Relaxed crystal structures

Sr2YTaO6 (I4/m), relaxed in r2SCAN+rVV10:
{"group": "I4/m", "cell": {"a": 5.775, "c": 8.396}, "sites": [["Sr", "4d", 0, 0.5, 0.25], ["Y", "2a", 0, 0, 0], ["Ta", "2b", 0, 0, 0.5], ["O", "4e", 0, 0, 0.2631], ["O", "8h", 0.202, 0.3283, 0]]}

LaY2TaO7 (Cmcm), relaxed in r2SCAN+rVV10:
{"group": "Cmcm", "cell": {"a": 7.512, "b": 10.551, "c": 7.583}, "sites": [["La", "4a", 0, 0, 0], ["Y", "8g", 0.2331, 0.2664, 0.25], ["Ta", "4b", 0, 0.5, 0], ["O", "4c", 0, 0.1447, 0.25], ["O", "4c", 0, 0.4377, 0.25], ["O", "4c", 0, 0.8612, 0.25], ["O", "16h", 0.1923, 0.374, 0.5319]]}
